Relaxed point defects in PGaBe2N4 (Pmn21)

Each is one defect in a periodic cell, named by the atoms that it adds and removes. Nearby atoms may have rearranged, and its site needn't be the most stable one. Unless it was free, the lattice is the bulk crystal's, which may come from another functional.

One interstitial Na atom (Be32Ga16N64NaP16, charge +1), loosely relaxed in r2SCAN:
129
Lattice="-5.8436 0 9.4492 5.8436 0 9.4492 -5.8436 9.9378 0" pbc="T T T"
N -5.842 8.962 1.656
N -1.615 1.687 1.754
N -4.228 6.659 1.767
N -2.922 4.266 1.921
Ga -0.002 0.832 2.344
Be -4.392 8.291 2.348
Be -1.46 3.309 2.358
P -2.922 5.857 2.361
N -2.922 0.981 4.014
N -2.922 5.91 4.014
N -1.307 3.281 4.119
N -7.145 8.256 4.12
N -4.521 8.277 4.117
N 0.011 0.707 4.287
N -5.88 5.653 4.268
Be -4.536 6.525 4.633
Be -1.307 6.522 4.641
Ga -2.922 9.415 4.552
Be -1.468 1.654 4.721
Be 1.439 1.713 4.716
Ga -2.922 4.112 4.733
P 0.002 4.059 4.73
P -5.843 9.047 4.732
Na -2.921 7.522 5.44
N -5.847 3.975 6.374
N 0.003 3.973 6.375
N -5.853 8.952 6.381
N -4.233 1.673 6.477
N -1.611 1.673 6.476
N 1.614 1.693 6.471
N -7.457 6.65 6.481
N -4.267 6.57 6.555
N -1.575 6.568 6.552
N -2.92 9.272 6.607
N -2.922 4.215 6.676
N -8.766 9.23 6.655
Ga 0.004 0.824 7.077
P -2.921 0.892 7.087
P 2.922 0.912 7.087
Be -4.396 3.289 7.087
Be -1.448 3.289 7.087
Be 1.461 3.308 7.082
Ga -5.884 5.754 7.116
Ga 0.041 5.753 7.117
Be -7.309 8.277 7.085
Be -4.459 8.271 7.137
Be -1.387 8.276 7.136
P -2.921 5.781 7.167
N -2.922 0.982 8.734
N 2.922 0.977 8.733
N -8.765 5.947 8.742
N -7.155 3.275 8.84
N -4.544 3.28 8.839
N -1.301 3.28 8.839
N 1.311 3.274 8.84
N -2.921 5.915 8.791
N -7.154 8.249 8.849
N -4.536 8.246 8.854
N -1.309 8.247 8.853
N -5.848 0.694 9.011
N 0.005 0.694 9.011
N -5.855 5.66 9.04
N 0.012 5.66 9.041
Be -4.392 1.657 9.421
Be -1.452 1.656 9.421
Be 1.468 1.652 9.443
Be 4.375 1.652 9.443
Ga 2.921 4.138 9.435
Ga -8.765 9.117 9.438
Ga -2.922 9.117 9.449
P -5.851 4.057 9.459
Ga -2.922 4.104 9.47
P 0.007 4.057 9.459
Be -7.316 6.625 9.451
Be -4.38 6.615 9.46
Be -1.463 6.615 9.46
Be 1.473 6.625 9.451
P -5.847 9.038 9.458
P 0.003 9.038 9.458
N -5.849 3.979 11.106
N 0.005 3.979 11.105
N -5.846 8.962 11.105
N -4.246 1.715 11.164
N -1.598 1.715 11.163
N 1.615 1.687 11.203
N -7.46 6.659 11.216
N -4.227 6.661 11.209
N -1.617 6.661 11.208
N -2.922 4.271 11.394
N -2.922 9.238 11.384
N -8.766 9.284 11.394
P -2.922 0.972 11.748
Ga 0.001 0.833 11.793
P 2.922 0.9 11.814
Be -4.397 3.325 11.806
Be -1.447 3.325 11.806
Be 1.459 3.309 11.806
Ga -5.834 5.786 11.768
Ga -0.01 5.786 11.767
P -2.922 5.873 11.821
Be -7.295 8.29 11.798
Be -4.389 8.284 11.81
Be -1.455 8.284 11.81
N -2.922 1.17 13.394
N -2.922 5.959 13.469
N -4.54 3.297 13.56
N -1.303 3.298 13.56
N 1.307 3.281 13.567
N -7.166 8.278 13.566
N -4.542 8.255 13.569
N -0.01 0.707 13.737
N -5.806 5.653 13.718
Be -1.44 1.714 14.165
Be 1.468 1.654 14.17
P -0.002 4.059 14.179
Ga -2.922 4.152 14.162
Be -4.362 6.63 14.171
Be -1.482 6.63 14.171
P -5.844 9.047 14.181
Ga -2.922 9.114 14.166
N -5.834 8.953 15.83
N -1.614 1.695 15.92
N -4.23 6.649 15.931
N -2.922 4.269 16.102
Ga -0.006 0.824 16.526
Be -1.461 3.308 16.531
P -2.921 5.867 16.542
Be -4.379 8.276 16.534
N -4.533 8.249 18.298

One interstitial Na atom (Be32Ga16N64NaP16, charge -1), loosely relaxed in r2SCAN:
129
Lattice="-5.8436 0 9.4492 5.8436 0 9.4492 -5.8436 9.9378 0" pbc="T T T"
N -4.219 6.65 1.746
N -5.833 8.967 1.665
N -1.608 1.692 1.763
N -2.922 4.261 1.926
Ga 0.012 0.828 2.341
Be -1.459 3.307 2.358
P -2.922 5.86 2.362
Be -4.402 8.282 2.388
N -2.922 0.986 4.003
N -2.922 5.919 4.016
N -4.649 8.13 4.047
N -1.316 3.276 4.12
N -7.198 8.256 4.125
N 0.015 0.674 4.277
N -5.871 5.642 4.286
Be -4.52 6.542 4.641
Be -1.323 6.542 4.642
Ga -2.922 9.702 4.555
Be -1.462 1.637 4.707
Be 1.446 1.709 4.7
Ga -2.922 4.124 4.726
P -0.013 4.058 4.737
P -5.834 8.984 4.704
Na -2.921 7.741 5.425
N -5.846 3.965 6.381
N 0.002 3.965 6.381
N -5.839 8.919 6.372
N -4.236 1.663 6.469
N -1.607 1.663 6.468
N 1.626 1.66 6.482
N -7.46 6.638 6.483
N -4.255 6.58 6.532
N -1.588 6.58 6.532
N -2.922 4.222 6.669
N -8.765 9.229 6.656
Ga 0.016 0.789 7.05
P 2.921 0.84 7.143
P -2.922 0.888 7.083
Be -4.396 3.287 7.079
Be -1.448 3.287 7.079
Be 1.466 3.279 7.085
Ga -5.868 5.759 7.103
P -2.922 5.803 7.142
Ga 0.024 5.759 7.103
Be -7.308 8.273 7.085
N -2.922 9.146 7.144
Be -4.437 8.262 7.209
Be -1.407 8.262 7.209
N -2.922 0.991 8.724
N -8.765 5.93 8.736
N 2.922 1.091 8.8
N -7.147 3.286 8.841
N -4.546 3.291 8.822
N -1.299 3.291 8.823
N 1.302 3.286 8.841
N -2.922 5.919 8.779
N -4.598 8.19 8.916
N -1.247 8.19 8.917
N -7.182 8.253 8.855
N -5.856 0.675 8.991
N 0.013 0.675 8.991
N -5.856 5.663 9.032
N 0.013 5.663 9.032
Ga -2.922 9.129 9.307
Be -4.415 1.657 9.387
Be -1.428 1.657 9.387
Ga 2.921 4.123 9.439
Be -7.325 6.625 9.446
Be 1.481 6.625 9.446
Be 1.471 1.666 9.456
Be 4.373 1.666 9.456
P -5.849 4.067 9.456
Ga -2.923 4.108 9.457
P 0.004 4.067 9.456
Be -4.391 6.608 9.479
Be -1.453 6.608 9.479
P -5.865 9.024 9.475
P 0.021 9.024 9.475
Ga -8.766 9.137 9.475
N -4.279 1.737 11.083
N -1.565 1.736 11.083
N -5.853 3.999 11.103
N 0.009 3.999 11.103
N -5.854 8.967 11.114
N 1.607 1.693 11.212
N -4.229 6.65 11.222
N -1.615 6.65 11.222
N -7.468 6.65 11.195
N -2.922 9.243 11.335
N -2.922 4.267 11.388
N -8.765 9.333 11.425
P -2.922 1.065 11.692
Ga -0.012 0.828 11.791
P 2.921 0.889 11.797
Be -4.405 3.32 11.797
Be -1.439 3.32 11.796
Be 1.458 3.307 11.807
Ga -5.847 5.805 11.795
Ga 0.004 5.806 11.795
P -2.922 5.866 11.828
Be -7.285 8.282 11.837
Be -4.371 8.295 11.802
Be -1.473 8.295 11.801
N -2.922 1.472 13.227
N -2.921 5.932 13.474
N -7.038 8.13 13.496
N -4.57 3.309 13.556
N -1.274 3.31 13.556
N 1.315 3.276 13.57
N -4.489 8.256 13.575
N -0.015 0.674 13.727
N -5.815 5.642 13.736
Be -1.447 1.709 14.149
Ga -2.923 4.114 14.146
Be 1.462 1.637 14.156
P 0.012 4.058 14.186
Be -4.354 6.63 14.168
Be -1.489 6.63 14.168
P -5.853 8.984 14.154
Ga -2.921 9.129 14.168
N -5.848 8.919 15.822
N -1.626 1.66 15.931
N -4.227 6.639 15.932
N -2.922 4.25 16.095
Ga -0.016 0.789 16.5
Be -1.466 3.28 16.534
P -2.922 5.849 16.539
Be -4.379 8.273 16.534
N -4.506 8.253 18.304

One interstitial Na atom (Be32Ga16N64NaP16, atomic moments summing to 0.7 μB), loosely relaxed in r2SCAN:
129
Lattice="-5.8436 0 9.4492 5.8436 0 9.4492 -5.8436 9.9378 0" pbc="T T T"
N -5.839 8.968 1.66
N -1.612 1.692 1.763
N -4.225 6.657 1.757
N -2.922 4.265 1.929
Ga 0.006 0.834 2.345
Be -1.459 3.31 2.362
P -2.922 5.862 2.36
Be -4.405 8.286 2.359
N -2.922 0.984 4.015
N -2.922 5.922 4.015
N -1.31 3.281 4.123
N -4.583 8.208 4.075
N -7.171 8.251 4.12
N 0.018 0.691 4.284
N -5.871 5.65 4.277
Ga -2.921 9.525 4.452
Be -4.52 6.538 4.644
Be -1.323 6.538 4.644
Be -1.463 1.646 4.715
Be 1.453 1.702 4.711
Ga -2.922 4.121 4.731
P 0 4.059 4.732
P -5.844 9.018 4.72
Na -2.921 7.644 5.45
N -5.85 3.967 6.377
N 0.006 3.966 6.377
N -5.842 8.934 6.376
N -4.236 1.666 6.473
N -1.608 1.666 6.473
N 1.628 1.664 6.477
N -7.458 6.642 6.482
N -4.261 6.574 6.542
N -1.581 6.574 6.542
N -2.922 4.216 6.672
N -8.766 9.228 6.655
N -2.922 9.191 6.93
Ga 0.015 0.805 7.064
P -2.922 0.888 7.084
P 2.922 0.863 7.134
Be -4.397 3.287 7.082
Be -1.447 3.288 7.082
Be 1.466 3.287 7.082
Ga -5.874 5.756 7.108
Ga 0.031 5.755 7.108
Be -7.306 8.274 7.082
P -2.921 5.791 7.15
Be -4.438 8.275 7.183
Be -1.406 8.275 7.183
N -2.922 0.987 8.728
N -8.766 5.938 8.739
N 2.921 1.036 8.788
N -7.152 3.282 8.841
N -4.546 3.288 8.829
N -1.298 3.289 8.829
N 1.307 3.281 8.841
N -2.922 5.917 8.781
N -4.563 8.219 8.894
N -1.282 8.22 8.894
N -7.166 8.25 8.851
N -5.854 0.686 9.003
N 0.01 0.686 9.002
N -5.855 5.663 9.035
N 0.012 5.663 9.035
Be -4.406 1.66 9.398
Be -1.438 1.66 9.398
Ga 2.921 4.131 9.44
Be -7.32 6.624 9.448
Be 1.476 6.624 9.448
Ga -8.765 9.127 9.447
Ga -2.923 9.126 9.393
Be 1.469 1.662 9.456
Be 4.373 1.663 9.456
P -5.851 4.064 9.458
Ga -2.922 4.106 9.463
P 0.007 4.064 9.457
Be -4.384 6.611 9.47
Be -1.46 6.611 9.47
P -5.855 9.033 9.465
P 0.011 9.033 9.465
N -4.267 1.731 11.114
N -1.577 1.732 11.113
N -5.853 3.99 11.104
N 0.008 3.99 11.104
N -5.849 8.968 11.109
N 1.612 1.691 11.213
N -7.462 6.657 11.205
N -4.227 6.655 11.216
N -1.616 6.655 11.215
N -2.922 4.267 11.39
N -2.922 9.243 11.366
N -8.765 9.315 11.4
P -2.921 1.032 11.705
Ga -0.007 0.833 11.794
P 2.922 0.897 11.813
Be -4.403 3.325 11.8
Be -1.441 3.325 11.8
Be 1.458 3.309 11.811
Ga -5.839 5.795 11.782
Ga -0.005 5.795 11.782
P -2.921 5.868 11.824
Be -7.283 8.286 11.808
Be -4.379 8.29 11.804
Be -1.465 8.29 11.804
N -2.922 1.331 13.291
N -2.922 5.944 13.471
N -7.102 8.208 13.524
N -4.553 3.299 13.557
N -1.291 3.299 13.557
N 1.309 3.28 13.572
N -4.515 8.25 13.569
N -0.018 0.691 13.734
N -5.815 5.65 13.727
Be 1.462 1.646 14.165
Be -1.453 1.702 14.16
Ga -2.923 4.13 14.155
P 0 4.059 14.181
Be -4.359 6.626 14.17
Be -1.484 6.626 14.17
P -5.843 9.018 14.169
Ga -2.921 9.118 14.166
N -5.845 8.934 15.826
N -1.627 1.665 15.926
N -4.229 6.642 15.932
N -2.922 4.257 16.1
Ga -0.016 0.805 16.514
Be -1.466 3.287 16.532
P -2.921 5.857 16.54
Be -4.381 8.274 16.532
N -4.522 8.25 18.301
